Relaxed crystal structures

WOsSi (Cmcm), relaxed in r2SCAN:
{"group": "Cmcm", "cell": {"a": 5.23, "b": 8.285, "c": 7.735}, "sites": [["W", "8f", 0, 0.3322, 0.0644], ["Os", "8g", 0.247, 0.5832, 0.25], ["Si", "4a", 0, 0, 0], ["Si", "4c", 0, 0.8244, 0.25]]}

WCoSi (Cmcm), relaxed in PBE:
{"group": "Cmcm", "cell": {"a": 4.763, "b": 8.09, "c": 7.628}, "sites": [["W", "8f", 0, 0.3323, 0.0644], ["Si", "8g", 0.2491, 0.5771, 0.25], ["Co", "4a", 0, 0, 0], ["Co", "4c", 0, 0.8155, 0.25]]}

WBeSi (Cmcm), relaxed in r2SCAN:
{"group": "Cmcm", "cell": {"a": 4.481, "b": 8.215, "c": 7.549}, "sites": [["W", "8f", 0, 0.3364, 0.0612], ["Be", "8g", 0.2392, 0.5756, 0.25], ["Si", "4a", 0, 0, 0], ["Si", "4c", 0, 0.8139, 0.25]]}

WSi2 (P63/mmc), no spin, relaxed in r2SCAN:
{"group": "P6_3/mmc", "cell": {"a": 4.716, "c": 8.074}, "sites": [["W", "4f", "1/3", "2/3", 0.0728], ["Si", "2a", 0, 0, 0], ["Si", "6h", 0.8297, 0.6594, 0.25]]}
